Relaxed crystal structures

TcNi7 (Fm-3m), relaxed in OFR2:
{"group": "Fm-3m", "cell": {"a": 7.041}, "sites": [["Tc", "4a", 0, 0, 0], ["Ni", "4b", 0.5, 0.5, 0.5], ["Ni", "24d", 0, 0.25, 0.25]]}
